Relaxed surfaces of Ir2Sn3Te3 (R-3)

Miller indices refer to the conventional cell with roughly a = 13.2 Å, c = 16.2 Å. A slab's termination, or an adsorbate's site, needn't be the most stable one. Unless it was free, the lattice is the bulk crystal's, which may come from another functional.

A (10-11) slab (16 Ir, 24 Sn and 24 Te atoms), relaxed in r2SCAN+rVV10 with the first 32 atoms held:
64
Lattice="9.366 0 0 -0.011 9.3659 0 0 0 31.664" pbc="T T F"
Te 1.422 4.726 11.839
Te 9.346 1.425 11.884
Sn 7.705 4.705 11.93
Sn 9.319 7.895 12.075
Ir 7.016 2.349 12.754
Ir 2.308 2.385 12.791
Ir 2.315 7.043 12.777
Ir 6.973 7.057 12.789
Sn 4.663 3.209 13.482
Sn 3.024 0.039 13.63
Te 6.11 0.02 13.712
Te 4.631 6.106 13.674
Sn 7.851 3.066 15.1
Te 1.381 3.257 15.119
Te 7.93 6.153 15.119
Sn 1.46 6.344 15.138
Te 3.212 0.024 16.526
Sn 6.298 0.005 16.608
Te 4.68 3.304 16.564
Sn 4.648 6.2 16.756
Ir 2.338 2.353 17.449
Ir 7.003 7.025 17.447
Ir 6.997 2.367 17.461
Ir 2.295 7.061 17.485
Sn 9.358 1.515 18.163
Sn 1.606 4.705 18.308
Te 7.89 4.684 18.399
Te 9.331 7.985 18.354
Te 6.057 1.472 19.777
Sn 3.16 1.664 19.806
Sn 6.14 7.756 19.798
Te 3.244 7.948 19.827
Te 3.18 9.364 7.101
Te 4.675 3.329 7.33
Sn 6.195 9.355 7.417
Sn 4.667 6.138 7.709
Ir 2.408 2.288 8.135
Ir 6.923 2.335 8.214
Ir 6.986 7.05 8.231
Ir 2.381 7.124 8.253
Sn 9.355 1.539 8.697
Sn 1.604 4.694 8.816
Te 7.944 4.677 8.919
Te 9.347 8.009 8.986
Te 6.037 1.477 10.434
Sn 3.128 1.647 10.448
Sn 6.119 7.808 10.492
Te 3.213 7.979 10.499
Te 1.411 4.741 21.19
Te 9.323 1.486 21.29
Sn 7.699 4.765 21.361
Sn 9.295 7.975 21.451
Ir 7.005 2.408 22.146
Ir 2.304 7.075 22.149
Ir 2.322 2.426 22.174
Ir 6.961 7.126 22.167
Sn 4.673 3.36 22.517
Sn 3.216 0.078 22.795
Te 4.63 6.099 23.069
Te 6.093 0.082 23.284
Sn 1.095 5.969 24.144
Sn 7.738 3.134 24.581
Te 1.441 3.189 24.595
Te 7.746 6.254 24.611

A (10-11) slab (16 Ir, 24 Sn and 24 Te atoms), relaxed in r2SCAN+rVV10:
64
Lattice="9.366 0 0 -0.011 9.3659 0 0 0 33.0595" pbc="T T F"
Sn 6.149 8.003 7.197
Te 3.322 8.223 7.297
Te 1.464 4.733 8.414
Te 9.334 1.397 8.692
Sn 7.889 4.717 8.877
Sn 9.34 7.963 9.144
Ir 2.306 7.037 9.533
Ir 6.983 7.057 9.512
Ir 7.089 2.364 9.597
Ir 2.234 2.484 9.569
Sn 3.071 0.083 10.162
Sn 4.672 3.221 10.162
Te 6.077 0.036 10.349
Te 4.64 6.111 10.388
Te 1.431 3.277 11.832
Sn 7.893 3.08 11.888
Te 7.974 6.144 11.888
Sn 1.521 6.338 11.879
Te 3.231 0.004 13.205
Te 4.689 3.288 13.268
Sn 6.252 9.353 13.322
Sn 4.661 6.187 13.467
Ir 2.343 2.331 14.146
Ir 6.998 2.346 14.201
Ir 7.008 7.012 14.189
Ir 2.318 7.051 14.229
Sn 0 1.491 14.894
Sn 1.621 4.69 15.025
Te 7.886 4.674 15.149
Te 9.343 7.968 15.087
Te 6.061 1.455 16.504
Sn 3.164 1.639 16.515
Sn 6.158 7.76 16.545
Te 3.261 7.943 16.555
Te 1.437 4.725 17.91
Te 9.345 1.431 17.972
Sn 7.701 4.708 18.035
Sn 9.322 7.908 18.165
Ir 7.004 2.347 18.83
Ir 2.315 2.386 18.87
Ir 2.324 7.053 18.858
Ir 6.979 7.068 18.913
Sn 4.662 3.212 19.593
Sn 3.07 0.046 19.737
Te 4.633 6.111 19.791
Te 6.103 0.028 19.854
Sn 7.801 3.061 21.181
Te 1.348 3.255 21.171
Te 7.891 6.121 21.228
Sn 1.43 6.319 21.172
Te 4.682 3.287 22.671
Te 3.245 9.362 22.711
Sn 4.651 6.177 22.897
Sn 6.251 9.315 22.898
Ir 2.339 2.341 23.547
Ir 7.016 2.362 23.526
Ir 7.088 6.915 23.491
Ir 2.233 7.035 23.462
Sn 9.348 1.436 23.915
Sn 1.433 4.682 24.182
Te 9.354 8.002 24.368
Te 7.858 4.666 24.645
Te 6 1.176 25.763
Sn 3.174 1.396 25.863

A (0001) slab (16 Ir, 24 Sn and 24 Te atoms), relaxed in r2SCAN+rVV10:
64
Lattice="13.2377 0 0 -6.6189 11.4642 0 0 0 25.1682" pbc="T T F"
Te 1.236 9.564 7.204
Te -4.266 10.974 7.151
Te 0.818 5.87 7.424
Te 8.911 1.329 8.068
Te 7.66 7.005 8.108
Te 3.235 3.174 8.176
Ir -6.395 11.386 8.547
Ir 6.68 0.021 8.61
Ir 3.171 5.742 8.669
Ir 9.837 5.693 8.709
Sn 2.873 8.279 9.032
Sn -2.178 10.301 9.018
Sn -1.03 4.774 9.114
Sn 5.435 2.04 9.718
Sn 5.558 5.749 9.725
Sn 4.515 11.424 9.749
Sn 8.781 3.648 9.79
Sn 1.091 1.893 9.898
Sn 7.777 9.447 9.882
Sn 1.117 10.878 10.822
Sn 2.153 5.107 10.889
Sn -3.232 6.991 10.856
Ir 6.596 3.841 11.243
Ir 3.316 9.597 11.225
Ir -0.026 3.776 11.313
Ir -3.27 9.533 11.261
Te 3.227 0.739 11.523
Te 10.944 2.386 11.501
Te 5.631 8.307 11.466
Te -0.935 9.668 12.537
Te 7.554 1.796 12.631
Te 4.344 3.973 12.608
Te -1.274 5.737 12.615
Te 7.893 5.728 12.553
Te 2.274 7.492 12.56
Te 3.391 10.725 13.645
Te 0.987 3.157 13.702
Te -4.325 9.078 13.667
Ir 3.303 1.867 13.943
Ir 9.889 1.932 13.907
Ir 0.023 7.623 13.925
Ir 6.645 7.688 13.855
Sn 5.502 0.586 14.347
Sn 9.851 4.473 14.312
Sn 4.465 6.358 14.28
Sn -1.158 2.017 15.286
Sn 5.528 9.571 15.27
Sn 2.103 0.041 15.419
Sn 1.061 5.715 15.443
Sn -2.162 7.816 15.378
Sn 1.184 9.424 15.45
Sn 8.797 1.163 16.15
Sn 3.746 3.185 16.136
Sn 7.649 6.691 16.054
Ir 3.448 5.722 16.499
Ir -3.218 5.772 16.459
Ir 13.014 0.078 16.621
Ir -0.061 11.443 16.558
Te 3.384 8.29 16.992
Te -1.041 4.46 17.06
Te -2.292 10.136 17.1
Te 5.801 5.594 17.744
Te 10.885 0.49 18.017
Te 5.383 1.9 17.964

A (3-1-24) slab (32 Ir, 48 Sn and 48 Te atoms), relaxed in r2SCAN+rVV10:
128
Lattice="9.366 0 0 0.0219 29.6073 0 0 0 28.2263" pbc="T T F"
Sn 4.744 8.788 7.384
Ir 2.425 8.924 8.358
Ir 6.996 8.895 8.497
Sn 6.202 4.321 9.007
Te 3.138 4.55 9.047
Te 4.786 14.529 9.005
Te 1.69 19.542 9.074
Te 0.06 9.519 9.234
Sn 8.092 19.339 9.227
Sn 9.373 29.203 9.442
Te 1.432 15.831 9.547
Te 3.292 0.95 9.618
Sn 3.225 10.958 9.665
Te 9.336 2.506 9.77
Te 6.145 10.896 9.814
Ir 2.484 13.439 9.779
Ir 7.011 13.37 9.766
Sn 1.456 25.628 9.879
Te 7.942 25.656 9.87
Ir 7.062 28.149 9.874
Ir 2.362 28.159 9.914
Sn 6.083 0.875 10.072
Te 6.183 7.125 10.116
Sn 3.166 7.224 10.129
Sn 0.077 12.459 10.099
Sn 8.03 15.692 10.052
Te 7.924 22.078 10.128
Sn 1.503 22.279 10.198
Te 4.707 27.012 10.225
Sn 4.771 17.247 10.257
Ir 2.299 2.975 11.088
Ir 7.02 2.99 11.15
Ir 2.408 17.84 11.06
Ir 7.139 17.807 11.155
Te 4.727 23.404 11.857
Sn 0.018 8.367 11.992
Sn 4.658 3.485 12.082
Sn 6.269 13.401 12.207
Te 3.28 13.514 12.182
Te 0.081 18.379 12.308
Sn 7.796 28.192 12.304
Te 1.466 28.303 12.273
Sn 1.495 4.972 12.511
Te 3.332 9.893 12.484
Sn 3.258 19.829 12.517
Ir 2.377 7.423 12.619
Ir 7.036 7.396 12.605
Ir 7.047 22.208 12.645
Te 7.975 4.897 12.729
Sn 6.217 9.84 12.706
Ir 2.408 22.26 12.673
Te 1.395 24.697 12.669
Sn 7.848 24.676 12.72
Te 0.043 11.339 12.832
Te 6.139 19.729 12.75
Sn 4.715 26.178 13.017
Te 7.954 1.366 13.12
Sn 1.654 1.512 13.105
Te 6.137 16.163 13.093
Sn 3.044 16.292 13.076
Sn 0.052 21.28 13.186
Te 4.689 6.278 13.297
Ir 2.393 11.872 14.02
Ir 7.072 11.865 14.101
Ir 2.371 26.655 14.126
Ir 7.049 26.648 14.206
Te 4.731 2.635 14.929
Sn 0.025 17.24 15.04
Sn 7.767 7.4 15.121
Te 1.467 7.546 15.106
Sn 6.399 22.228 15.15
Te 3.305 22.357 15.133
Sn 4.727 12.342 15.21
Te 0.034 27.181 15.394
Te 1.446 4.015 15.497
Sn 1.595 13.844 15.506
Te 3.304 18.791 15.476
Sn 3.226 28.68 15.52
Ir 2.384 1.516 15.622
Ir 7.044 1.489 15.607
Te 8.047 13.823 15.557
Ir 2.396 16.312 15.582
Ir 7.035 16.26 15.553
Sn 7.926 3.941 15.716
Sn 6.184 18.691 15.71
Te 6.111 28.627 15.742
Sn 1.647 10.328 15.923
Te 9.361 20.141 15.919
Te 7.977 10.217 15.954
Te 6.163 25.006 16.044
Sn 3.174 25.119 16.02
Sn 4.763 5.427 16.144
Sn 0.037 0.545 16.235
Te 4.716 15.116 16.369
Ir 2.401 5.922 17.076
Ir 7.122 5.938 17.138
Ir 2.303 20.713 17.071
Ir 7.035 20.68 17.166
Te 4.735 11.508 18.001
Sn 7.94 16.241 18.028
Sn 4.672 21.273 17.969
Sn 6.255 1.689 18.097
Te 3.237 1.787 18.11
Te 1.518 16.442 18.098
Sn 9.366 26.061 18.127
Sn 3.337 8.038 18.154
Sn 1.412 22.828 18.175
Ir 7.081 10.361 18.312
Sn 7.987 12.892 18.347
Ir 2.38 10.371 18.352
Te 1.501 12.864 18.357
Ir 6.959 25.081 18.448
Te 3.297 27.624 18.412
Te 0.085 6.406 18.457
Ir 2.432 25.15 18.461
Te 6.128 7.962 18.608
Sn 6.217 27.562 18.561
Te 8.011 22.689 18.679
Sn 0.07 9.317 18.784
Sn 1.35 19.181 19
Te 9.382 29.001 18.992
Te 6.282 4.362 19.179
Sn 3.219 4.592 19.219
Te 7.752 18.978 19.152
Te 4.657 23.991 19.221
Ir 2.425 0.018 19.73
Ir 7.018 29.596 19.868
Sn 4.677 0.125 20.842

A (31-42) slab (32 Ir, 48 Sn and 48 Te atoms), relaxed in r2SCAN+rVV10:
128
Lattice="9.366 0 0 0.0438 29.6281 0 0 0 28.2238" pbc="T T F"
Sn 0.015 3.021 7.36
Ir 7.089 2.902 8.397
Ir 2.291 2.971 8.415
Sn 1.553 7.543 8.981
Sn 3.188 22.111 9.042
Te 0.052 26.934 8.993
Te 7.88 7.396 9.101
Te 6.233 22.102 9.091
Te 4.678 2.332 9.221
Sn 4.709 12.309 9.427
Sn 1.54 0.867 9.634
Te 1.373 10.937 9.626
Te 3.416 25.638 9.564
Ir 2.345 28.022 9.733
Te 7.982 0.976 9.8
Te 4.719 9.389 9.784
Te 6.222 15.974 9.839
Ir 7.19 28.113 9.791
Ir 2.361 13.318 9.872
Ir 7.007 13.401 9.942
Sn 3.391 15.724 9.995
Sn 6.183 25.79 10.027
Te 1.491 4.711 10.062
Sn 7.835 4.664 10.113
Sn 7.948 11.056 10.13
Te 3.157 19.206 10.084
Sn 4.753 29.009 10.073
Te 0.026 14.498 10.212
Sn 0.049 24.219 10.238
Sn 6.064 19.474 10.287
Ir 2.385 8.931 11.105
Ir 2.425 23.644 11.073
Ir 7.063 23.654 11.117
Ir 7.026 8.909 11.163
Te 9.373 18.065 11.877
Sn 4.725 3.508 11.96
Sn 0.042 8.409 12.099
Te 8.051 28.013 12.206
Sn 1.684 28.063 12.172
Sn 3.053 13.216 12.313
Te 6.105 13.185 12.328
Te 4.705 23.103 12.285
Te 1.44 1.956 12.479
Sn 3.218 6.908 12.475
Sn 1.53 21.643 12.471
Ir 2.363 4.443 12.564
Ir 7.067 4.495 12.6
Ir 2.349 19.2 12.646
Sn 7.915 2.053 12.659
Te 6.104 6.987 12.737
Te 3.32 16.754 12.719
Sn 6.245 16.823 12.727
Ir 7.069 19.285 12.672
Te 4.738 0.537 12.804
Te 8.016 21.754 12.766
Sn 9.351 15.279 13.022
Te 1.521 25.305 13.04
Te 3.235 10.47 13.102
Sn 7.842 25.217 13.116
Sn 6.284 10.383 13.179
Sn 4.692 20.209 13.242
Te 0.035 5.595 13.267
Ir 7.074 0 14.028
Ir 2.391 0.021 14.068
Ir 2.325 14.828 14.196
Ir 7.007 14.807 14.156
Sn 3.115 4.445 15.045
Te 9.364 9.233 14.957
Sn 4.751 24.247 14.982
Te 6.163 4.358 15.122
Sn 1.6 19.239 15.108
Te 7.922 19.151 15.184
Sn 0.091 29.177 15.202
Te 4.66 14.291 15.42
Te 3.295 7.841 15.487
Te 1.426 22.702 15.458
Sn 3.198 27.633 15.497
Te 6.122 27.702 15.505
Ir 2.332 10.333 15.624
Sn 1.483 12.775 15.564
Ir 2.374 25.171 15.552
Ir 7.094 25.256 15.578
Sn 6.181 7.92 15.748
Ir 7.036 10.385 15.66
Te 7.958 12.872 15.745
Sn 7.912 22.813 15.753
Te 3.294 1.643 15.896
Sn 6.346 1.612 15.911
Te 4.738 21.353 15.938
Te 1.392 16.443 16.017
Sn 9.357 6.419 16.124
Sn 7.758 16.393 16.052
Sn 4.674 11.32 16.264
Te 0.07 26.391 16.347
Ir 2.372 5.919 17.061
Ir 7.014 5.897 17.119
Ir 2.38 20.802 17.107
Ir 7.018 20.812 17.151
Sn 3.379 24.982 17.937
Te 0.007 0.33 18.012
Sn 9.393 20.237 17.986
Sn 1.45 3.772 18.094
Sn 1.564 10.164 18.111
Te 6.286 25.25 18.14
Te 7.908 10.117 18.162
Sn 4.69 15.447 18.151
Sn 3.26 18.666 18.196
Sn 6.051 28.732 18.228
Ir 2.391 1.427 18.282
Ir 7.038 1.51 18.352
Te 4.679 5.439 18.44
Te 1.416 13.852 18.424
Ir 2.252 16.343 18.433
Te 3.22 28.482 18.385
Ir 7.098 16.434 18.491
Te 8.026 3.891 18.598
Sn 7.859 13.961 18.59
Te 6.026 18.818 18.66
Sn 4.689 2.518 18.797
Te 4.721 12.496 19.003
Te 1.519 7.432 19.123
Te 3.21 22.354 19.133
Sn 7.846 7.285 19.243
Te 9.391 17.522 19.23
Sn 6.254 22.345 19.182
Ir 2.31 11.926 19.827
Ir 7.107 11.857 19.809
Sn 0.018 11.807 20.864

A (10-11) slab (32 Ir, 48 Sn and 48 Te atoms), relaxed in r2SCAN+rVV10:
128
Lattice="9.366 0 0 0.0219 18.7319 0 0 0 33.1011" pbc="T T F"
Te 1.631 3.262 7.006
Sn 1.673 6.313 7.022
Te 7.923 6.278 7.08
Sn 8.236 3.54 7.541
Te 4.713 7.935 8.332
Te 4.768 17.258 8.568
Te 1.412 18.653 8.635
Te 1.367 9.429 8.69
Sn 4.732 1.483 8.846
Sn 4.723 10.844 8.885
Sn 7.936 9.414 9.146
Sn 8.026 18.714 9.146
Ir 2.37 2.307 9.42
Ir 7.09 2.35 9.531
Ir 7.023 7.035 9.488
Ir 2.388 7.065 9.462
Ir 2.372 11.634 9.631
Ir 7.006 16.433 9.649
Ir 2.469 16.471 9.647
Ir 7.013 11.691 9.73
Sn 3.2 4.705 10.074
Sn 3.208 14.04 10.195
Sn 0.047 6.353 10.258
Te 0.027 12.65 10.313
Sn 0.064 15.653 10.256
Te 6.095 4.714 10.392
Te 6.1 14.078 10.424
Te 0.076 3.243 10.462
Sn 2.997 1.493 11.814
Te 3.253 7.948 11.821
Te 6.15 1.422 11.87
Sn 6.275 7.842 11.86
Sn 3.103 10.834 11.917
Sn 6.299 17.231 11.949
Te 3.27 17.306 11.895
Te 6.134 10.75 11.951
Te 0.02 6.164 13.219
Te 0.031 15.518 13.226
Te 3.288 4.676 13.255
Sn 9.376 12.45 13.299
Te 3.309 14.036 13.316
Sn 9.357 3.119 13.391
Sn 6.174 4.706 13.492
Sn 6.203 14.064 13.519
Ir 2.354 2.356 14.185
Ir 7.015 2.352 14.186
Ir 2.351 7.019 14.176
Ir 7.058 7.046 14.213
Ir 2.359 11.734 14.234
Ir 7.038 11.717 14.217
Ir 2.361 16.381 14.207
Ir 7.077 16.416 14.263
Sn 1.513 9.364 14.91
Sn 1.519 18.727 14.909
Sn 4.7 7.754 15.023
Te 7.975 0.022 15.114
Te 4.67 1.458 15.124
Te 7.985 9.377 15.101
Sn 4.713 17.086 15.091
Te 4.687 10.84 15.181
Sn 7.754 3.215 16.545
Te 1.46 3.295 16.508
Sn 1.65 6.202 16.53
Te 1.471 12.658 16.543
Te 7.95 6.106 16.558
Sn 7.771 12.562 16.571
Te 7.961 15.469 16.594
Sn 1.666 15.55 16.556
Te 4.734 7.925 17.92
Te 1.424 0.011 17.987
Sn 4.708 1.678 18.01
Te 1.436 9.388 18
Te 4.75 17.307 17.977
Sn 4.72 11.011 18.078
Sn 7.901 0.037 18.192
Sn 7.907 9.401 18.191
Ir 2.343 2.348 18.838
Ir 7.059 2.383 18.894
Ir 2.382 7.048 18.884
Ir 7.062 7.031 18.867
Ir 2.363 11.719 18.888
Ir 7.07 11.746 18.925
Ir 2.406 16.412 18.915
Ir 7.067 16.409 18.916
Sn 3.218 4.7 19.582
Sn 3.247 14.059 19.609
Sn 0.063 15.645 19.71
Te 6.112 4.729 19.785
Sn 0.044 6.315 19.802
Te 6.133 14.088 19.847
Te 0.023 3.246 19.875
Te 0.035 12.6 19.882
Te 3.287 8.015 21.15
Sn 3.122 1.534 21.152
Te 6.151 1.458 21.206
Sn 6.317 7.93 21.184
Sn 3.146 10.923 21.241
Te 3.271 17.343 21.231
Te 6.168 10.817 21.28
Sn 6.423 17.272 21.287
Te 9.345 15.522 22.639
Te 3.321 4.687 22.677
Te 3.326 14.051 22.709
Sn 9.357 3.112 22.845
Te 0.028 6.115 22.789
Sn 9.374 12.412 22.843
Sn 6.213 4.724 22.906
Sn 6.22 14.06 23.027
Ir 2.408 7.074 23.372
Ir 2.415 2.331 23.452
Ir 6.952 2.293 23.454
Ir 7.049 7.131 23.47
Ir 2.397 11.73 23.613
Ir 7.033 11.7 23.639
Ir 2.33 16.414 23.57
Ir 7.051 16.458 23.682
Sn 1.395 0.051 23.955
Sn 1.485 9.351 23.955
Sn 4.697 7.921 24.216
Sn 4.689 17.282 24.255
Te 8.054 9.335 24.411
Te 8.008 0.112 24.466
Te 4.652 1.507 24.533
Te 4.707 10.83 24.769
Sn 1.185 15.224 25.56
Te 1.497 12.487 26.021
Sn 7.748 12.452 26.079
Te 7.789 15.503 26.096
